Relaxed structures from a DFT study of iPrNH2 adsorbed on α-cristobalite SiO2(101) with 4.9 single silanols per nm²

They can include metastable forms and reference structures, such as a clean host or a free molecule. Learned potentials proposed many of the starting structures, and made any amorphous part.

A slab (C3H25NO64Si32), relaxed in r2SCAN+rVV10 with the first 40 atoms held:
125
Lattice="12.8567 0 0 -2.0524 12.6918 0 0 0 29" pbc="T T F"
H 7.08 2.814 5
H 3.353 5.987 5
H -0.375 9.16 5
H 8.755 12.333 5
H 1.73 0.184 5.474
H 10.859 3.357 5.474
H 7.132 6.53 5.474
H 3.405 9.703 5.474
O 5.86 1.102 6.332
O 2.133 4.275 6.332
O 11.262 7.448 6.332
O 7.535 10.621 6.332
Si 6.589 2.542 6.355
Si 2.862 5.715 6.355
Si -0.866 8.888 6.355
Si 8.264 12.061 6.355
Si 2.254 0.294 6.843
O 9.267 0.518 6.773
Si 11.383 3.467 6.843
O 5.539 3.691 6.773
Si 7.656 6.64 6.843
O 1.812 6.864 6.773
Si 3.929 9.813 6.843
O 10.941 10.037 6.773
O 0 2.816 6.898
O 9.129 5.989 6.898
O 5.402 9.162 6.898
O 1.675 12.335 6.898
Si 5.232 0.017 7.345
O 2.383 1.84 7.29
Si 1.505 3.19 7.345
O 11.512 5.013 7.29
Si 10.634 6.363 7.345
O 7.785 8.186 7.29
Si 6.907 9.536 7.345
O 4.058 11.358 7.29
O 7.806 2.577 7.414
O 4.078 5.75 7.414
O 0.351 8.923 7.414
O 9.48 12.096 7.414
Si 1.646 8.065 7.849
Si 10.781 11.239 7.85
Si 9.107 1.72 7.853
O 10.408 2.676 7.863
Si 5.377 4.894 7.858
O 6.682 5.846 7.864
O 2.954 9.014 7.866
O -0.775 12.196 7.863
O 5.262 0.637 8.835
O 1.529 3.827 8.825
O 10.644 7.006 8.824
O 6.945 10.152 8.832
O 1.392 7.495 9.337
O 10.605 10.661 9.348
O 8.929 1.15 9.353
O 5.18 4.354 9.37
O 0.058 2.164 10.234
O 9.206 5.333 10.246
O 1.746 11.649 10.234
Si 4.597 0.369 10.277
Si 0.855 3.575 10.262
Si 9.985 6.753 10.27
O 5.462 8.513 10.268
Si 6.267 9.921 10.274
O 3.583 1.584 10.612
O -0.161 4.78 10.603
O 8.96 7.95 10.624
O 5.264 11.146 10.572
Si 9.382 1.359 10.894
Si 5.641 4.544 10.914
Si 1.913 7.666 10.858
Si 11.078 10.877 10.881
O 3.381 7.022 10.991
O 7.118 3.937 11.138
O -0.316 10.254 11.146
O 10.857 0.752 11.164
O 9.49 2.923 11.283
O 2.061 9.224 11.27
O -1.663 12.444 11.254
O 5.73 0.347 11.428
Si 12.409 1.126 11.376
O 2.014 3.571 11.391
Si 8.664 4.306 11.386
O 5.74 6.098 11.354
O 11.154 6.773 11.386
Si 4.887 7.469 11.374
O 7.423 9.923 11.409
Si 1.238 10.611 11.377
Si 3.339 2.713 11.747
O 8.33 0.569 11.827
O 4.6 3.718 11.84
Si -0.393 5.902 11.75
O 0.885 6.888 11.838
Si 8.767 9.088 11.763
O 10.008 10.12 11.823
Si 5.034 12.215 11.78
O -0.209 1.799 12.845
O 8.857 5 12.847
O 1.471 11.291 12.842
O 5.014 8.121 12.854
H 4.784 9.052 12.965
H 0.709 1.787 13.154
O 2.978 1.993 13.166
H 9.765 5.055 13.175
O -0.748 5.18 13.166
O 8.622 8.428 13.24
H 2.373 11.244 13.188
O 4.814 11.443 13.172
H 3.364 1.126 13.328
H -0.395 4.296 13.315
H 8.342 7.508 13.286
H 8.137 11.874 13.288
H 5.651 11.218 13.777
H 7.219 9.92 14.321
H 8.672 0.804 14.427
C 8.002 11.824 14.373
H 10.373 1.245 14.63
N 6.904 10.85 14.596
H 9.611 10.394 14.669
H 10.106 12.088 14.772
C 9.617 0.497 14.875
C 9.309 11.382 15.016
H 6.698 10.801 15.591
H 9.499 0.484 15.963
H 9.207 11.352 16.105

A slab (C3H25NO64Si32), relaxed in r2SCAN+rVV10 with the first 40 atoms held:
125
Lattice="12.8567 0 0 -2.0524 12.6918 0 0 0 29" pbc="T T F"
H 7.08 2.814 5
H 3.353 5.987 5
H -0.375 9.16 5
H 8.755 12.333 5
H 1.73 0.184 5.474
H 10.859 3.357 5.474
H 7.132 6.53 5.474
H 3.405 9.703 5.474
O 5.86 1.102 6.332
O 2.133 4.275 6.332
O 11.262 7.448 6.332
O 7.535 10.621 6.332
Si 6.589 2.542 6.355
Si 2.862 5.715 6.355
Si -0.866 8.888 6.355
Si 8.264 12.061 6.355
Si 2.254 0.294 6.843
O 9.267 0.518 6.773
Si 11.383 3.467 6.843
O 5.539 3.691 6.773
Si 7.656 6.64 6.843
O 1.812 6.864 6.773
Si 3.929 9.813 6.843
O 10.941 10.037 6.773
O 0 2.816 6.898
O 9.129 5.989 6.898
O 5.402 9.162 6.898
O 1.675 12.335 6.898
Si 5.232 0.017 7.345
O 2.383 1.84 7.29
Si 1.505 3.19 7.345
O 11.512 5.013 7.29
Si 10.634 6.363 7.345
O 7.785 8.186 7.29
Si 6.907 9.536 7.345
O 4.058 11.358 7.29
O 7.806 2.577 7.414
O 4.078 5.75 7.414
O 0.351 8.923 7.414
O 9.48 12.096 7.414
Si 1.645 8.065 7.847
Si 9.105 1.718 7.856
O 10.408 2.674 7.864
Si 5.377 4.894 7.858
O 6.681 5.847 7.864
O 2.954 9.012 7.866
Si 10.783 11.239 7.851
O -0.775 12.197 7.863
O 5.262 0.649 8.828
O 1.533 3.827 8.825
O 10.649 7.005 8.824
O 6.942 10.15 8.835
O 1.38 7.496 9.334
O 8.919 1.153 9.359
O 5.183 4.355 9.37
O 10.615 10.664 9.351
O 0.07 2.15 10.224
O 9.216 5.32 10.237
O 1.782 11.639 10.231
Si 4.605 0.375 10.271
Si 0.86 3.564 10.261
Si 9.992 6.742 10.269
O 5.474 8.509 10.28
Si 6.279 9.918 10.284
O 3.574 1.573 10.611
O -0.162 4.765 10.601
O 8.965 7.935 10.628
O 5.277 11.14 10.596
Si 9.383 1.352 10.899
Si 5.644 4.538 10.915
Si 1.911 7.656 10.851
Si 11.094 10.875 10.884
O 3.381 7.008 10.957
O 10.861 0.749 11.147
O 7.123 3.94 11.14
O -0.293 10.266 11.148
O 9.489 2.915 11.294
O 2.07 9.211 11.274
O -1.662 12.439 11.269
O 5.752 0.382 11.407
Si 12.41 1.122 11.373
O 2.017 3.566 11.39
Si 8.671 4.303 11.384
O 5.737 6.091 11.364
O 11.161 6.762 11.386
Si 4.879 7.457 11.366
O 7.444 9.921 11.411
Si 1.264 10.61 11.378
Si 3.339 2.704 11.747
Si -0.388 5.887 11.749
O 8.344 0.558 11.849
O 4.605 3.706 11.837
O 0.892 6.873 11.835
Si 8.781 9.077 11.763
O 10.035 10.094 11.82
Si 5.031 12.224 11.787
O -0.215 1.819 12.832
O 8.875 5.013 12.838
O 1.517 11.291 12.838
O 4.964 8.111 12.852
H 4.663 9.024 12.941
H 2.435 11.284 13.147
H 0.695 1.785 13.159
O 2.985 1.986 13.167
H 9.783 5.034 13.17
O -0.739 5.161 13.164
O 8.61 8.411 13.235
O 4.72 11.473 13.173
H 3.362 1.113 13.323
H -0.415 4.261 13.289
H 8.466 7.458 13.271
H 7.785 12.39 13.722
H 5.469 11.029 13.768
H 8.969 11.117 14.065
H 7.023 9.612 14.19
C 8.309 11.858 14.519
N 6.451 10.284 14.7
H 8.933 12.577 15.052
H 5.881 9.737 15.339
H 7.952 0.142 15.433
C 7.318 11.208 15.469
H 7.877 10.641 16.226
C 6.442 12.234 16.168
H 9.103 0.211 16.777
H 5.711 11.754 16.822

A slab (C3H25NO64Si32), relaxed in r2SCAN+rVV10 with the first 40 atoms held:
125
Lattice="12.8567 0 0 -2.0524 12.6918 0 0 0 29" pbc="T T F"
H 7.08 2.814 5
H 3.353 5.987 5
H -0.375 9.16 5
H 8.755 12.333 5
H 1.73 0.184 5.474
H 10.859 3.357 5.474
H 7.132 6.53 5.474
H 3.405 9.703 5.474
O 5.86 1.102 6.332
O 2.133 4.275 6.332
O 11.262 7.448 6.332
O 7.535 10.621 6.332
Si 6.589 2.542 6.355
Si 2.862 5.715 6.355
Si -0.866 8.888 6.355
Si 8.264 12.061 6.355
Si 2.254 0.294 6.843
O 9.267 0.518 6.773
Si 11.383 3.467 6.843
O 5.539 3.691 6.773
Si 7.656 6.64 6.843
O 1.812 6.864 6.773
Si 3.929 9.813 6.843
O 10.941 10.037 6.773
O 0 2.816 6.898
O 9.129 5.989 6.898
O 5.402 9.162 6.898
O 1.675 12.335 6.898
Si 5.232 0.017 7.345
O 2.383 1.84 7.29
Si 1.505 3.19 7.345
O 11.512 5.013 7.29
Si 10.634 6.363 7.345
O 7.785 8.186 7.29
Si 6.907 9.536 7.345
O 4.058 11.358 7.29
O 7.806 2.577 7.414
O 4.078 5.75 7.414
O 0.351 8.923 7.414
O 9.48 12.096 7.414
Si 1.645 8.065 7.847
Si 9.106 1.719 7.856
O 10.408 2.674 7.863
Si 5.377 4.894 7.857
O 6.681 5.847 7.864
O 2.954 9.012 7.867
Si 10.783 11.239 7.851
O -0.775 12.197 7.863
O 5.262 0.649 8.827
O 1.533 3.827 8.825
O 10.653 7.005 8.824
O 6.939 10.15 8.835
O 1.378 7.495 9.333
O 8.92 1.153 9.359
O 5.184 4.354 9.37
O 10.617 10.663 9.351
O 0.071 2.148 10.224
O 9.218 5.318 10.233
O 1.785 11.637 10.231
Si 4.606 0.374 10.271
Si 0.86 3.563 10.261
Si 9.994 6.74 10.267
O 5.474 8.507 10.28
Si 6.279 9.916 10.286
O 3.573 1.571 10.611
O -0.162 4.763 10.602
O 8.966 7.933 10.622
O 5.277 11.136 10.607
Si 1.911 7.654 10.85
Si 9.384 1.351 10.899
Si 5.644 4.536 10.915
Si 11.096 10.873 10.885
O 3.38 7.004 10.954
O 10.861 0.748 11.147
O 7.125 3.939 11.138
O -0.291 10.265 11.15
O 9.491 2.915 11.294
O 2.072 9.209 11.273
O -1.662 12.438 11.271
O 5.753 0.384 11.406
Si 12.41 1.121 11.373
O 2.018 3.565 11.39
Si 8.672 4.303 11.381
O 5.737 6.089 11.364
O 11.16 6.76 11.386
Si 4.877 7.454 11.364
O 7.445 9.915 11.411
Si 1.267 10.608 11.379
Si 3.34 2.703 11.747
Si -0.388 5.885 11.749
O 8.343 0.559 11.848
O 4.606 3.703 11.836
O 0.892 6.872 11.835
Si 8.785 9.072 11.759
O 10.037 10.09 11.819
Si 5.03 12.226 11.794
O -0.215 1.819 12.832
O 8.877 5.017 12.834
O 1.522 11.289 12.839
O 4.959 8.107 12.851
H 4.646 9.016 12.939
H 2.442 11.289 13.144
H 0.696 1.785 13.159
O 2.985 1.986 13.168
H 9.784 5.033 13.168
O -0.738 5.16 13.165
O 8.617 8.398 13.23
O 4.717 11.484 13.183
H 3.367 1.117 13.328
H -0.415 4.26 13.29
H 8.479 7.444 13.26
H 5.458 11.011 13.772
H 7.675 12.399 13.756
H 8.922 11.168 14.02
H 6.987 9.575 14.138
C 8.238 11.861 14.518
N 6.422 10.235 14.673
H 8.844 12.583 15.067
H 5.862 9.664 15.3
C 7.317 11.111 15.466
H 8.744 9.589 16.011
H 6.666 11.832 15.973
C 8.101 10.322 16.505
H 8.734 10.984 17.099
H 7.435 9.791 17.188

A slab (C3H25NO64Si32), relaxed in r2SCAN+rVV10 with the first 40 atoms held:
125
Lattice="12.8567 0 0 -2.0524 12.6918 0 0 0 29" pbc="T T F"
H 7.08 2.814 5
H 3.353 5.987 5
H -0.375 9.16 5
H 8.755 12.333 5
H 1.73 0.184 5.474
H 10.859 3.357 5.474
H 7.132 6.53 5.474
H 3.405 9.703 5.474
O 5.86 1.102 6.332
O 2.133 4.275 6.332
O 11.262 7.448 6.332
O 7.535 10.621 6.332
Si 6.589 2.542 6.355
Si 2.862 5.715 6.355
Si -0.866 8.888 6.355
Si 8.264 12.061 6.355
Si 2.254 0.294 6.843
O 9.267 0.518 6.773
Si 11.383 3.467 6.843
O 5.539 3.691 6.773
Si 7.656 6.64 6.843
O 1.812 6.864 6.773
Si 3.929 9.813 6.843
O 10.941 10.037 6.773
O 0 2.816 6.898
O 9.129 5.989 6.898
O 5.402 9.162 6.898
O 1.675 12.335 6.898
Si 5.232 0.017 7.345
O 2.383 1.84 7.29
Si 1.505 3.19 7.345
O 11.512 5.013 7.29
Si 10.634 6.363 7.345
O 7.785 8.186 7.29
Si 6.907 9.536 7.345
O 4.058 11.358 7.29
O 7.806 2.577 7.414
O 4.078 5.75 7.414
O 0.351 8.923 7.414
O 9.48 12.096 7.414
Si 9.108 1.721 7.849
O 10.408 2.678 7.862
Si 5.378 4.89 7.851
O 6.678 5.848 7.863
Si 1.65 8.064 7.852
O 2.953 9.018 7.864
Si 10.781 11.238 7.853
O -0.776 12.196 7.863
O 5.25 0.657 8.824
O 1.521 3.833 8.824
O 10.652 7.015 8.82
O 6.896 10.169 8.832
O 8.939 1.149 9.348
O 5.194 4.292 9.34
O 1.445 7.481 9.344
O 10.606 10.663 9.354
O 9.156 5.385 10.228
O 1.718 11.709 10.247
Si 4.571 0.427 10.265
O 0.046 2.197 10.254
Si 0.843 3.608 10.264
Si 9.965 6.786 10.255
O 5.434 8.572 10.319
Si 6.226 9.984 10.289
O 3.555 1.649 10.575
O -0.168 4.824 10.588
O 8.96 8.005 10.587
O 5.247 11.219 10.619
Si 9.389 1.399 10.882
Si 5.656 4.533 10.874
Si 1.922 7.701 10.877
Si 11.073 10.89 10.89
O 3.382 7.068 11.12
O 10.851 0.777 11.182
O 9.528 2.972 11.223
O 7.127 3.928 11.152
O 5.775 6.107 11.195
O 2.052 9.269 11.228
O -0.32 10.286 11.175
O -1.682 12.46 11.249
O 5.708 0.45 11.407
Si 12.404 1.147 11.389
O 1.999 3.623 11.397
Si 8.67 4.331 11.367
O 11.118 6.795 11.391
Si 4.92 7.465 11.393
O 7.417 10.002 11.393
Si 1.238 10.652 11.386
Si 3.329 2.762 11.732
Si -0.409 5.941 11.738
Si 8.732 9.129 11.729
O 8.313 0.664 11.826
O 4.596 3.763 11.826
O 0.856 6.941 11.833
O 10.006 10.118 11.835
Si 5.005 12.325 11.797
O 8.911 5.01 12.831
O -0.2 1.804 12.863
O 5.091 8.022 12.905
O 1.501 11.306 12.854
O 2.978 2.031 13.147
H 0.722 1.793 13.16
H 9.823 4.975 13.153
O -0.766 5.214 13.154
H 5.996 8.158 13.206
O 8.393 8.417 13.162
H 2.407 11.244 13.188
O 4.74 11.666 13.231
H 3.416 1.194 13.335
H -0.344 4.369 13.341
H 8.729 7.525 13.305
H 8.092 11.944 13.279
H 5.539 11.357 13.795
H 8.682 0.919 14.424
H 7.197 10.03 14.43
C 7.988 11.922 14.368
H 10.396 1.345 14.557
H 9.59 10.481 14.645
N 6.884 10.972 14.65
H 10.11 12.168 14.696
C 9.639 0.615 14.848
C 9.31 11.48 14.981
H 6.686 10.98 15.647
H 9.558 0.631 15.939
H 9.243 11.473 16.073
